Relaxed structures from a DFT study of interstitial H near the interface of Si3N4 on Si(001)

They can include metastable forms and reference structures, such as a clean host or a free molecule. Learned potentials proposed many of the starting structures, and made any amorphous part.

A periodic cell (H19N72Si163, charge -1), relaxed in HSE06:
254
Lattice="11.5491 0 0 0 11.5491 0 0.5542 0.4135 28.1478" pbc="T T T"
N 6.863 3.528 0.048
Si 6.554 8.939 0.035
N 11.409 5.005 0.11
N 6.552 10.626 0.137
H 0.08 5.983 0.246
N 4.035 3.946 0.473
N 4.151 0.228 0.584
Si 9.702 0.453 0.798
Si 9.922 4.547 0.981
Si 9.714 8.472 0.967
Si 2.48 3.463 1.143
Si 5.634 3.801 1.218
Si 2.543 11.524 1.24
Si 2.814 7.727 1.353
Si 5.637 11.407 1.415
Si 5.207 7.835 1.561
Si 9.956 2.364 2.219
Si 2.12 5.662 2.349
Si 9.769 6.388 2.372
Si 5.879 5.808 2.514
Si 9.626 10.207 2.485
Si 5.98 1.915 2.578
Si 2.162 9.646 2.588
Si 2.26 1.811 2.707
Si 5.707 9.68 2.939
Si 8.024 2.165 3.725
Si 0.178 6.059 3.704
Si 0.191 2.153 3.789
Si 7.869 6.056 3.771
Si 0.093 9.889 3.771
Si 3.959 5.777 3.891
Si 7.818 9.855 3.955
Si 4.137 1.937 4.059
Si 3.833 9.745 4.231
Si 0.169 4.114 5.112
Si 7.917 4.085 5.116
Si 0.158 7.932 5.143
Si 0.153 0.231 5.196
Si 7.882 0.278 5.227
Si 7.842 7.892 5.241
Si 4.035 3.934 5.305
Si 3.939 7.706 5.32
Si 3.993 0.134 5.502
Si 9.813 4.067 6.517
Si 9.796 0.19 6.601
Si 2.05 4.04 6.564
Si 6.009 4.04 6.562
Si 5.919 7.848 6.6
Si 2.01 7.857 6.615
Si 9.797 7.869 6.553
Si 1.999 0.215 6.692
Si 6.002 0.197 6.689
Si 9.795 2.161 7.918
Si 9.795 5.959 7.933
Si 9.789 9.78 7.95
Si 2.022 2.166 7.99
Si 5.964 2.158 7.984
Si 2.038 5.942 7.959
Si 5.953 5.942 7.96
Si 2.052 9.78 7.975
Si 5.958 9.766 7.976
Si 3.993 2.168 9.298
Si 7.895 2.163 9.321
Si 11.667 2.166 9.35
Si 11.692 5.946 9.331
Si 3.992 5.97 9.285
Si 7.872 5.961 9.313
Si 4.003 9.789 9.306
Si 7.869 9.752 9.342
Si 11.698 9.762 9.348
Si 3.999 0.199 10.598
Si 7.873 0.197 10.607
Si 11.695 0.191 10.624
Si 3.981 4.086 10.682
Si 7.864 4.081 10.718
Si 11.693 4.079 10.739
Si 7.854 7.832 10.739
Si 11.705 7.834 10.734
Si 3.996 7.861 10.697
Si 5.932 0.24 11.927
Si 2.081 0.222 11.956
Si 5.897 4.103 12.045
Si 9.781 11.689 11.971
Si 2.087 4.098 12.09
Si 9.78 4.091 12.095
Si 2.091 7.847 12.108
Si 5.899 7.845 12.098
Si 9.782 7.802 12.103
Si 2.119 2.123 13.347
Si 5.863 2.146 13.317
Si 9.786 2.078 13.27
Si 2.043 9.867 13.32
Si 5.959 9.884 13.279
Si 9.778 9.773 13.354
Si 5.864 5.934 13.559
Si 9.785 5.943 13.591
Si 2.112 5.954 13.588
Si 7.837 2.053 14.535
Si 11.706 2.034 14.599
Si 4.014 10.035 14.555
Si 7.849 9.762 14.68
Si 11.686 9.79 14.719
Si 3.994 2.229 14.782
Si 7.798 5.882 14.917
Si 11.743 5.934 14.988
Si 3.992 5.95 15.094
Si 7.828 11.745 15.919
Si 4.104 8.238 15.961
Si 11.612 11.735 16.029
Si 3.976 0.298 16.087
Si 7.84 3.787 16.073
Si 11.691 3.798 16.106
Si 7.76 7.901 16.157
Si 11.828 7.987 16.25
Si 3.97 3.867 16.548
H 9.613 9.805 17.15
Si 9.654 0.688 17.295
Si 9.764 3.175 17.293
Si 9.738 8.314 17.325
Si 5.981 11.782 17.345
Si 2.354 8.678 17.401
Si 1.974 11.789 17.392
Si 5.88 8.578 17.464
Si 6.121 3.292 17.614
Si 1.795 3.316 17.73
N 6.024 10.195 18.139
N 2.108 10.247 18.249
N 6.137 1.681 18.318
N 1.613 1.641 18.468
N 2.773 7.419 18.541
N 5.634 7.401 18.721
H 6.379 6.715 18.795
N 9.797 4.024 18.872
N 6.645 4.377 18.928
N 1.333 4.521 18.95
H 11.592 7.19 18.9
H 6.723 10.186 18.888
N 4.03 5.069 19.445
Si 4.186 6.805 19.405
N 11.144 9.887 19.432
Si 9.902 11.138 19.406
Si 1.368 7.325 19.542
Si 9.861 8.691 19.643
H 7.506 0.398 19.736
Si 8.206 4.096 19.682
Si 11.323 4.243 19.762
Si 1.252 10.146 19.788
Si 0.773 1.355 20.039
N 8.789 10.013 20.138
N 10.661 0.856 20.215
Si 6.579 1.498 20.162
Si 5.388 4.213 20.19
Si 2.481 4.882 20.263
H 10.042 1.637 20.405
N 1.654 8.727 20.544
N 7.814 2.696 20.629
N 0.492 2.91 20.649
N 5.181 2.602 20.656
N 1.76 6.326 20.821
N 1.601 11.533 20.801
H 4.016 10.202 20.91
N 9.34 7.749 21.018
N 8.401 5.088 21.101
H 6.13 8.638 21.099
N 4.172 7.148 21.182
N 10.964 5.053 21.281
Si 2.6 7.717 21.529
N 5.999 0.537 21.62
H 6.548 5.698 21.596
Si 8.361 9.198 21.611
N 5.78 5.043 21.666
Si 9.618 6.146 21.703
N 3.099 4.351 21.808
N 6.637 9.208 21.771
N 3.987 10.361 21.916
Si 11.252 3.47 22.043
Si 8.305 3.61 21.99
Si 4.927 1.78 22.139
Si 4.3 5.67 22.197
Si 2.671 11.473 22.224
Si 5.706 10.562 22.335
N 3.195 1.565 22.367
N 9.785 2.778 22.391
H 11.605 8.736 22.48
Si 2.521 3.083 22.832
H 11.016 11.575 22.818
N 11.319 7.961 23.064
N 2.421 8.072 23.118
N 0.832 3.028 23.212
N 8.978 9.536 23.246
N 9.302 6.416 23.441
N 8.006 3.816 23.713
N 5.444 2.035 23.836
Si 9.827 8.083 23.835
N 2.093 10.841 23.804
N 10.888 11.528 23.826
N 8.225 0.943 23.891
Si 9.104 2.416 23.906
N 4.229 5.93 23.909
Si 1.118 7.422 23.939
N 1.373 5.782 24.1
N 6.059 10.797 24.051
Si 9.226 11.078 24.192
H 4.421 7.921 24.272
Si 2.666 9.254 24.31
Si 6.578 0.872 24.446
N 3.08 3.512 24.381
H 0.612 5.265 24.524
Si 8.401 5.322 24.486
Si 2.839 5.186 24.741
N 4.288 8.821 24.723
Si 11.992 2.744 24.835
Si 0.801 11.541 24.773
N 7.047 6.285 24.907
Si 5.495 5.629 25.019
N 10.285 2.52 25.071
Si 4.47 2.782 25.071
N 1.405 8.436 25.326
Si 5.551 9.759 25.32
N 1.291 1.484 25.542
N 10.102 8.397 25.563
N 5.227 4.134 25.8
N 11.952 4.083 25.902
N 8.809 10.828 25.873
N 9.12 4.885 26.027
N 11.896 10.715 26.15
N 6.571 0.994 26.202
N 3.925 1.718 26.323
Si 10.314 3.722 26.253
N 6.982 8.826 26.307
Si 11.663 9.04 26.256
Si 8.822 9.218 26.363
N 2.814 5.332 26.488
Si 6.769 7.059 26.455
N 5.191 6.511 26.571
N 4.754 10.558 26.567
Si 2.308 1.712 26.941
Si 5.037 0.623 27.009
H 4.015 10.036 27.013
Si 7.993 11.928 27.038
Si 4.437 5.057 27.07
Si 1.421 4.566 27.158
H 10.269 3.25 27.64
Si 8.582 5.077 27.687
N 7.782 6.573 27.712
Si 11.993 11.076 27.824
N 9.02 1.321 27.913
N 2.065 3.179 27.943
N 11.597 9.255 28.027
N 2.029 11.886 28.007
H 7.751 2.973 28.137
H 8.38 7.307 28.079
H 2.987 8.325 28.073
N 8.838 8.988 28.072

A periodic cell (H37N144Si326, charge -1), relaxed in HSE06:
507
Lattice="11.5491 11.5491 0 -11.5491 11.5491 0 0.5542 0.4135 28.1478" pbc="T T T"
Si -4.986 8.934 0.036
Si 6.556 8.942 0.028
N -4.676 15.08 0.039
N 6.87 15.071 0.047
N -0.132 5.004 0.112
N -4.989 10.621 0.136
N 6.548 10.629 0.122
N -0.134 16.552 0.109
H 0.086 5.982 0.251
H 0.095 17.527 0.254
N -7.503 15.5 0.473
N 4.044 15.487 0.471
N -7.389 11.772 0.587
N 4.154 11.768 0.572
Si -1.839 11.997 0.801
Si 9.709 12.001 0.802
Si -1.618 4.542 0.983
Si -1.827 8.467 0.965
Si -1.622 16.096 0.98
Si -1.833 20.021 0.965
Si 2.493 3.464 1.146
Si 2.488 15.008 1.145
Si -8.997 11.519 1.244
Si 2.546 11.518 1.235
Si -5.902 15.35 1.214
Si 5.643 15.347 1.22
Si 2.821 7.721 1.351
Si -5.902 11.403 1.416
Si 5.641 11.407 1.409
Si 2.823 19.27 1.354
Si -6.332 7.83 1.563
Si 5.216 7.831 1.556
Si -1.583 2.361 2.222
Si -1.584 13.911 2.218
Si 2.129 5.657 2.351
Si -1.772 6.383 2.373
Si 2.13 17.206 2.352
Si -1.773 17.936 2.372
Si -5.66 5.804 2.516
Si -1.915 10.2 2.485
Si 9.633 10.204 2.486
Si -5.658 17.355 2.513
Si -9.381 9.639 2.589
Si 2.166 9.639 2.584
Si -5.555 13.462 2.575
Si 5.989 13.46 2.578
Si -9.276 13.357 2.708
Si 2.269 13.352 2.706
Si -5.831 9.675 2.941
Si 5.717 9.677 2.933
Si 0.187 6.053 3.704
Si -3.514 13.709 3.725
Si 8.033 13.708 3.726
Si 0.187 17.603 3.703
Si 0.205 2.149 3.789
Si -3.67 6.05 3.773
Si 0.1 9.883 3.77
Si 0.202 13.698 3.788
Si -3.669 17.6 3.773
Si 0.101 21.432 3.771
Si 3.971 5.771 3.889
Si 3.97 17.318 3.892
Si -3.721 9.848 3.958
Si 7.825 9.85 3.956
Si -7.399 13.479 4.059
Si 4.145 13.477 4.059
Si -7.706 9.736 4.23
Si 3.843 9.737 4.225
Si -3.622 4.078 5.118
Si 0.181 4.109 5.113
Si 0.167 7.926 5.143
Si -3.62 15.628 5.117
Si 0.181 15.658 5.112
Si 0.168 19.475 5.143
Si 0.165 0.226 5.196
Si -3.696 7.886 5.244
Si 7.854 7.887 5.242
Si -3.656 11.82 5.228
Si 0.164 11.775 5.195
Si 7.892 11.82 5.229
Si 3.951 7.7 5.317
Si -7.501 15.476 5.304
Si 4.046 15.474 5.305
Si 3.951 19.248 5.32
Si -7.543 11.674 5.5
Si 4.005 11.672 5.499
Si -1.724 4.059 6.517
Si -1.723 15.607 6.517
Si 2.063 4.034 6.563
Si -5.619 7.839 6.601
Si 2.022 7.85 6.612
Si 5.93 7.841 6.599
Si -1.741 7.861 6.554
Si -1.741 11.731 6.601
Si 9.808 11.73 6.601
Si -5.529 15.582 6.562
Si 2.062 15.582 6.564
Si 6.019 15.581 6.562
Si -1.74 19.409 6.553
Si 2.022 19.398 6.614
Si -5.536 11.736 6.688
Si 6.011 11.737 6.688
Si -9.537 11.756 6.69
Si 2.011 11.755 6.689
Si -1.743 2.152 7.917
Si -1.742 5.95 7.935
Si -1.74 13.701 7.918
Si -1.74 17.499 7.935
Si 2.036 2.158 7.988
Si -5.584 5.932 7.961
Si 2.052 5.936 7.958
Si 5.966 5.935 7.959
Si -9.482 9.772 7.974
Si -5.579 9.757 7.977
Si -1.747 9.771 7.951
Si 2.064 9.771 7.974
Si 5.969 9.758 7.975
Si 9.804 9.771 7.951
Si -5.574 13.699 7.982
Si 2.036 13.706 7.988
Si 5.973 13.698 7.983
Si 2.053 17.484 7.96
Si 0.13 2.156 9.347
Si 0.156 5.938 9.332
Si -3.666 5.95 9.313
Si 4.006 5.963 9.283
Si -3.667 9.743 9.341
Si 7.882 9.743 9.339
Si -7.532 9.778 9.306
Si 0.162 9.752 9.349
Si 4.015 9.78 9.304
Si -7.543 13.708 9.295
Si -3.642 13.703 9.318
Si 0.134 13.703 9.349
Si 4.005 13.708 9.298
Si 7.905 13.703 9.319
Si -3.664 17.501 9.311
Si 0.159 17.483 9.334
Si 4.006 17.508 9.287
Si 0.166 21.299 9.348
Si -7.535 11.738 10.595
Si -3.661 11.737 10.605
Si 0.162 11.729 10.627
Si 4.012 11.738 10.597
Si 7.886 11.736 10.603
Si 11.71 11.73 10.622
Si -3.676 4.07 10.718
Si 0.154 4.068 10.736
Si 3.995 4.077 10.677
Si -3.682 7.822 10.74
Si 0.169 7.824 10.74
Si 7.868 7.824 10.738
Si 4.009 7.853 10.696
Si -3.671 15.62 10.714
Si 0.164 15.614 10.74
Si 3.994 15.624 10.685
Si 0.174 19.371 10.739
Si 4.011 19.398 10.699
Si -9.453 11.76 11.95
Si -5.603 11.779 11.923
Si 5.945 11.776 11.923
Si -1.754 11.678 11.968
Si 9.793 11.678 11.965
Si 2.098 11.759 11.958
Si -5.638 15.641 12.039
Si 5.909 15.64 12.048
Si -1.76 4.079 12.093
Si 2.099 4.09 12.082
Si -5.635 7.833 12.1
Si -1.758 7.788 12.106
Si 2.108 7.842 12.111
Si 5.913 7.836 12.095
Si -1.753 15.627 12.087
Si 2.106 15.631 12.1
Si -1.753 19.342 12.1
Si 2.111 19.379 12.115
Si 2.136 2.116 13.337
Si -5.573 9.874 13.275
Si 2.066 9.862 13.331
Si 5.972 9.875 13.277
Si -1.746 13.617 13.265
Si 9.8 13.614 13.266
Si -5.67 13.685 13.311
Si 5.877 13.679 13.316
Si 2.063 21.405 13.315
Si -1.757 9.762 13.353
Si 9.791 9.765 13.351
Si 2.138 13.655 13.358
Si -1.759 5.926 13.597
Si 2.125 5.945 13.58
Si 5.878 5.923 13.552
Si -1.745 17.478 13.582
Si 2.134 17.484 13.603
Si 5.877 17.468 13.565
Si -7.517 10.026 14.549
Si -3.695 13.591 14.527
Si 7.849 13.577 14.53
Si 0.175 2.03 14.586
Si 4.039 10.025 14.57
Si 0.171 13.572 14.598
Si 7.859 9.746 14.677
Si -3.685 9.752 14.678
Si 0.151 9.78 14.717
Si 0.154 21.332 14.708
Si 4.02 13.742 14.794
Si -7.54 13.772 14.772
Si -3.747 5.862 14.933
Si -3.731 17.409 14.901
Si 0.206 5.928 14.979
Si 0.207 17.472 14.987
Si 4.004 5.939 15.083
Si 4.02 17.48 15.116
Si -3.706 11.738 15.913
Si 7.842 11.727 15.923
Si -7.436 8.234 15.964
Si 4.111 8.22 15.964
Si 0.074 11.726 16.027
Si 11.641 11.732 16.012
Si 0.165 3.794 16.092
Si 7.775 7.873 16.14
Si -7.554 11.842 16.077
Si 4.003 11.827 16.129
Si -3.696 15.323 16.065
Si 0.158 15.337 16.105
Si 7.86 15.296 16.082
Si -3.782 7.891 16.161
Si 0.286 7.976 16.246
Si 0.285 19.532 16.241
Si -7.564 15.415 16.536
Si 3.99 15.353 16.578
H -1.927 9.796 17.147
H 9.621 9.813 17.114
Si -1.753 3.155 17.279
Si -1.802 8.305 17.321
Si -5.552 11.788 17.335
Si -1.883 12.229 17.295
Si 9.684 12.235 17.273
Si -1.773 14.715 17.289
Si -1.807 19.873 17.305
Si 2.358 8.664 17.399
Si 6.022 11.692 17.388
Si -9.552 11.796 17.381
Si 1.977 11.776 17.398
Si 2.353 20.237 17.388
Si 5.901 8.511 17.456
Si -5.659 8.591 17.46
Si -5.419 14.841 17.606
Si 6.168 14.759 17.649
Si 1.818 3.324 17.716
Si 1.801 14.848 17.739
N -5.507 10.206 18.133
N 6.076 10.117 18.165
N -9.435 10.254 18.24
N 2.112 10.234 18.252
N -5.397 13.232 18.314
N 1.641 1.65 18.458
N 2.782 7.406 18.538
N 6.276 13.093 18.456
N 1.611 13.178 18.476
N 2.771 18.99 18.539
H 6.357 6.606 18.744
N 5.653 7.341 18.713
N -5.914 7.436 18.737
N -1.734 3.985 18.874
N 1.342 4.523 18.936
H -5.133 6.809 18.889
H 0.05 7.179 18.891
H 6.808 10.079 18.882
H -4.805 10.195 18.878
N -1.746 15.574 18.864
N -4.9 15.929 18.919
N 6.66 15.871 18.947
N 1.342 16.065 18.948
H 0.043 18.752 18.884
N 4.032 5.051 19.442
Si 4.191 6.785 19.401
N -0.408 9.875 19.436
Si -1.65 11.128 19.408
Si 9.951 11.159 19.386
N 4.029 16.659 19.43
Si 4.179 18.396 19.405
N -0.398 21.443 19.422
Si 1.375 7.311 19.534
Si 1.362 18.893 19.535
Si -1.69 8.676 19.638
Si -1.707 20.276 19.616
Si -3.312 4.054 19.674
H -4.021 11.955 19.736
Si -3.337 15.651 19.672
Si -0.205 4.236 19.758
Si 1.25 10.133 19.787
Si -0.224 15.793 19.755
Si 1.264 21.708 19.779
Si 0.817 1.368 20.031
Si 0.761 12.898 20.043
N -2.762 9.996 20.133
N 8.777 10.09 20.123
N -0.896 12.395 20.226
N 10.704 12.423 20.197
Si -4.959 13.048 20.16
Si 6.422 13.241 20.214
Si -6.153 15.755 20.186
Si 5.378 15.855 20.186
Si 2.487 4.868 20.264
Si 2.478 16.454 20.256
H -1.517 13.175 20.415
H 10.087 13.2 20.397
N 1.659 8.714 20.538
N 1.645 20.29 20.544
N 7.838 14.158 20.614
N -3.732 14.257 20.624
N 0.486 14.459 20.647
N 0.531 2.919 20.653
N -6.361 14.145 20.654
N 5.115 14.259 20.702
N 1.762 6.312 20.817
N -9.926 11.539 20.794
N 1.595 11.526 20.8
N 1.754 17.892 20.812
H -7.519 10.215 20.907
H 4.006 10.227 20.885
N -2.225 7.724 21.007
N -2.217 19.334 20.994
N -3.142 5.03 21.092
H 6.147 8.645 21.073
H -5.417 8.659 21.075
N -3.144 16.652 21.086
N 4.175 7.141 21.175
N 4.161 18.721 21.182
N -0.585 5.043 21.274
N -0.584 16.614 21.269
Si 2.6 7.701 21.523
N 6.001 12.119 21.506
Si 2.588 19.283 21.529
H -5.014 5.782 21.611
Si -3.19 9.187 21.609
Si 8.376 9.229 21.598
N -5.539 12.083 21.618
H -4.998 17.25 21.581
Si -1.936 6.126 21.697
N 6.648 9.238 21.73
N -5.761 16.589 21.659
N 5.787 16.655 21.661
Si -1.931 17.716 21.686
N 3.109 4.347 21.809
N -4.912 9.201 21.772
N 3.097 15.927 21.803
N -7.554 10.36 21.916
N 4.003 10.402 21.889
Si -0.277 3.467 22.042
Si -0.302 15.031 22.038
Si 8.324 15.119 21.993
Si -3.244 15.175 21.983
Si -6.61 13.327 22.139
Si 4.309 5.664 22.195
Si -8.865 11.473 22.227
Si 2.659 11.475 22.219
Si 4.893 13.345 22.155
Si 4.289 17.253 22.205
Si -5.835 10.561 22.338
Si 5.715 10.58 22.288
N -1.744 2.753 22.377
N -8.344 13.113 22.369
N 3.179 13.125 22.355
N -1.767 14.337 22.384
H 0.054 8.724 22.472
H 0.063 20.295 22.481
Si 2.534 3.082 22.837
H -0.532 11.574 22.81
H 11.032 11.574 22.816
Si 2.509 14.657 22.824
N -0.229 7.948 23.057
N 2.424 8.076 23.107
N -0.229 19.512 23.052
N 2.42 19.623 23.119
N 0.844 3.029 23.215
N -2.566 9.527 23.239
N 8.985 9.548 23.233
N 0.828 14.592 23.208
N -2.25 6.401 23.43
N -2.251 17.98 23.424
N 8.021 15.343 23.704
N -3.543 15.374 23.705
Si -1.72 8.074 23.83
N -9.45 10.841 23.803
N 2.099 10.843 23.796
N -0.658 11.524 23.819
N 10.898 11.532 23.823
N -6.097 13.583 23.837
N 5.447 13.575 23.816
Si -1.719 19.639 23.828
N 4.235 5.93 23.905
Si 1.124 7.421 23.933
N -3.319 12.491 23.887
N 8.235 12.49 23.871
Si -2.447 13.97 23.898
Si 9.131 13.952 23.904
N 4.229 17.487 23.914
Si 1.115 18.974 23.939
N 6.065 10.821 24.002
N 1.382 5.782 24.099
N -5.482 10.794 24.052
N 1.372 17.334 24.104
H 4.436 7.926 24.242
Si -2.32 11.075 24.188
Si 9.239 11.078 24.187
Si 2.672 9.253 24.301
H 4.424 19.469 24.274
Si 2.67 20.802 24.313
N 3.089 3.512 24.385
Si -4.963 12.418 24.448
Si 6.597 12.427 24.445
N 3.087 15.068 24.367
Si -3.144 5.31 24.484
H 0.621 5.269 24.531
H 0.614 16.817 24.537
Si -3.145 16.881 24.477
Si 2.848 5.187 24.743
N -7.257 8.821 24.723
N 4.305 8.83 24.686
Si 2.839 16.74 24.745
Si 0.462 2.746 24.839
Si 0.802 11.54 24.768
Si 0.441 14.293 24.831
Si 0.812 23.093 24.776
N -4.496 6.274 24.901
N -4.499 17.843 24.895
Si 5.501 5.631 25.016
Si 5.499 17.177 25.02
N -1.246 2.516 25.069
N -1.265 14.074 25.063
Si -7.069 14.332 25.074
Si 4.468 14.332 25.064
N 1.414 8.439 25.317
Si -5.992 9.756 25.322
Si 5.565 9.769 25.282
N 1.405 19.988 25.324
N 1.306 1.484 25.543
N 1.297 13.034 25.531
N -1.442 8.39 25.556
N -1.445 19.955 25.553
N -6.313 15.687 25.799
N 5.234 15.676 25.789
N 0.413 4.085 25.905
N -2.735 10.822 25.867
N 8.811 10.834 25.862
N 0.407 15.628 25.904
N -2.426 4.871 26.021
N -2.421 16.445 26.015
N 0.351 10.714 26.144
N 0.351 22.268 26.149
N -4.969 12.541 26.203
N 6.579 12.549 26.19
Si -1.236 15.275 26.246
Si -1.225 3.717 26.254
N -4.562 8.819 26.302
N 6.988 8.835 26.286
Si 0.12 9.039 26.251
N -7.612 13.268 26.326
N 3.929 13.266 26.31
Si 0.116 20.594 26.256
Si 6.773 7.068 26.444
Si -2.722 9.212 26.358
Si 8.824 9.223 26.356
N 2.822 5.335 26.488
Si -4.772 7.053 26.453
N 4.762 10.567 26.526
N 2.821 16.874 26.488
N 5.197 6.517 26.564
N -6.789 10.557 26.567
N 5.199 18.051 26.569
Si -9.228 13.261 26.946
Si 2.311 13.258 26.936
H -7.521 10.032 27.021
H 4.033 10.032 26.975
Si -3.547 11.923 27.038
Si 8.001 11.93 27.035
Si -6.503 12.17 27.012
Si 5.042 12.172 27
Si 4.447 5.062 27.07
Si 4.445 16.597 27.07
Si 1.432 4.567 27.162
Si 1.426 16.11 27.161
H -1.274 3.238 27.638
H -1.295 14.798 27.631
Si -2.959 5.069 27.686
N -3.755 6.567 27.705
Si -2.96 16.633 27.679
N -3.761 18.13 27.699
Si 0.448 11.073 27.82
Si 0.451 22.627 27.826
N 2.076 3.179 27.944
N -2.518 12.864 27.911
N 9.029 12.867 27.911
N 2.073 14.722 27.94
N 0.054 9.252 28.02
N -9.512 11.885 28.008
N 2.035 11.882 27.997
N 0.05 20.805 28.024
H -3.159 7.301 28.074
H 2.997 8.317 28.069
N -2.703 8.982 28.067
N 8.841 8.996 28.064
H -3.787 14.526 28.127
H 7.76 14.517 28.14
H -3.164 18.862 28.072
H 2.995 19.869 28.074
